Relaxed crystal structures

LiTi2In (I4/mmm), relaxed in r2SCAN:
{"group": "I4/mmm", "cell": {"a": 3.953, "c": 9.099}, "sites": [["Li", "2a", 0, 0, 0], ["Ti", "4d", 0, 0.5, 0.25], ["In", "2b", 0, 0, 0.5]]}

LiTi3In2 (P4/mmm), relaxed in r2SCAN:
{"group": "P4/mmm", "cell": {"a": 2.937, "c": 12.996}, "sites": [["Li", "1a", 0, 0, 0], ["In", "2h", 0.5, 0.5, 0.1698], ["Ti", "2g", 0, 0, 0.3458], ["Ti", "1d", 0.5, 0.5, 0.5]]}

LiNb3In2 (P4/mmm), relaxed in r2SCAN:
{"group": "P4/mmm", "cell": {"a": 3.425, "c": 9.64}, "sites": [["Li", "1a", 0, 0, 0], ["In", "2h", 0.5, 0.5, 0.1645], ["Nb", "2g", 0, 0, 0.3488], ["Nb", "1d", 0.5, 0.5, 0.5]]}

LiTiNb2In2 (P4/mmm), relaxed in r2SCAN:
{"group": "P4/mmm", "cell": {"a": 3.426, "c": 9.561}, "sites": [["Li", "1a", 0, 0, 0], ["In", "2h", 0.5, 0.5, 0.1693], ["Nb", "2g", 0, 0, 0.3537], ["Ti", "1d", 0.5, 0.5, 0.5]]}

LiTi2MoIn2 (P4/mmm), relaxed in r2SCAN:
{"group": "P4/mmm", "cell": {"a": 3.314, "c": 9.687}, "sites": [["Li", "1a", 0, 0, 0], ["In", "2h", 0.5, 0.5, 0.1713], ["Ti", "2g", 0, 0, 0.3565], ["Mo", "1d", 0.5, 0.5, 0.5]]}

LiZr2MoIn2 (P4/mmm), relaxed in r2SCAN:
{"group": "P4/mmm", "cell": {"a": 3.448, "c": 10.127}, "sites": [["Li", "1a", 0, 0, 0], ["In", "2h", 0.5, 0.5, 0.1595], ["Zr", "2g", 0, 0, 0.3487], ["Mo", "1d", 0.5, 0.5, 0.5]]}

LiTi2WIn2 (P4/mmm), relaxed in r2SCAN:
{"group": "P4/mmm", "cell": {"a": 3.31, "c": 9.716}, "sites": [["Li", "1a", 0, 0, 0], ["In", "2h", 0.5, 0.5, 0.1709], ["Ti", "2g", 0, 0, 0.3552], ["W", "1d", 0.5, 0.5, 0.5]]}

LiTi2NbIn2 (P4/mmm), relaxed in r2SCAN:
{"group": "P4/mmm", "cell": {"a": 3.384, "c": 9.69}, "sites": [["Li", "1a", 0, 0, 0], ["In", "2h", 0.5, 0.5, 0.1711], ["Ti", "2g", 0, 0, 0.3505], ["Nb", "1d", 0.5, 0.5, 0.5]]}

LiTiNb2In2 (P4mm), relaxed in r2SCAN:
{"group": "P4mm", "cell": {"a": 3.398, "c": 9.702}, "sites": [["Li", "1a", 0, 0, 0], ["In", "1b", 0.5, 0.5, 0.1695], ["Ti", "1a", 0, 0, 0.3506], ["Nb", "1b", 0.5, 0.5, 0.4991], ["Nb", "1a", 0, 0, 0.6489], ["In", "1b", 0.5, 0.5, 0.8329]]}

LiZr2NbIn2 (P4/mmm), relaxed in PBEsol:
{"group": "P4/mmm", "cell": {"a": 3.486, "c": 9.923}, "sites": [["Li", "1a", 0, 0, 0], ["In", "2h", 0.5, 0.5, 0.1601], ["Zr", "2g", 0, 0, 0.3431], ["Nb", "1d", 0.5, 0.5, 0.5]]}

LiNb2ReIn2 (P4/mmm), relaxed in PBEsol:
{"group": "P4/mmm", "cell": {"a": 3.134, "c": 10.727}, "sites": [["Li", "1a", 0, 0, 0], ["In", "2h", 0.5, 0.5, 0.1612], ["Nb", "2g", 0, 0, 0.3533], ["Re", "1d", 0.5, 0.5, 0.5]]}

LiTi3In2 (P2/m), relaxed in r2SCAN:
{"group": "P2/m", "cell": {"a": 3.309, "b": 3.488, "c": 9.633, "beta": 91.23}, "sites": [["Li", "1a", 0, 0, 0], ["Ti", "1h", 0.5, 0.5, 0.5], ["Ti", "2m", 0.0245, 0, 0.3472], ["In", "2n", 0.4881, 0.5, 0.8297]]}

LiNb2In2 (I4/mmm), relaxed in PBEsol:
{"group": "I4/mmm", "cell": {"a": 3.462, "c": 15.651}, "sites": [["Li", "2a", 0, 0, 0], ["In", "4e", 0, 0, 0.4002], ["Nb", "4e", 0, 0, 0.2097]]}

LiZr2TcIn2 (P4/mmm), relaxed in PBEsol:
{"group": "P4/mmm", "cell": {"a": 3.289, "c": 10.556}, "sites": [["Li", "1a", 0, 0, 0], ["In", "2h", 0.5, 0.5, 0.1556], ["Zr", "2g", 0, 0, 0.3529], ["Tc", "1d", 0.5, 0.5, 0.5]]}

LiTi2TcIn2 (P4/mmm), relaxed in r2SCAN:
{"group": "P4/mmm", "cell": {"a": 3.21, "c": 10.091}, "sites": [["Li", "1a", 0, 0, 0], ["In", "2h", 0.5, 0.5, 0.1719], ["Ti", "2g", 0, 0, 0.3606], ["Tc", "1d", 0.5, 0.5, 0.5]]}

LiZr2RhIn2 (P4/mmm), relaxed in PBEsol:
{"group": "P4/mmm", "cell": {"a": 3.194, "c": 10.977}, "sites": [["Li", "1a", 0, 0, 0], ["In", "2h", 0.5, 0.5, 0.1519], ["Zr", "2g", 0, 0, 0.3465], ["Rh", "1d", 0.5, 0.5, 0.5]]}

LiZr2RhIn2 (P4/mmm), relaxed in r2SCAN:
{"group": "P4/mmm", "cell": {"a": 3.222, "c": 11.079}, "sites": [["Li", "1a", 0, 0, 0], ["In", "2h", 0.5, 0.5, 0.1513], ["Zr", "2g", 0, 0, 0.3456], ["Rh", "1d", 0.5, 0.5, 0.5]]}
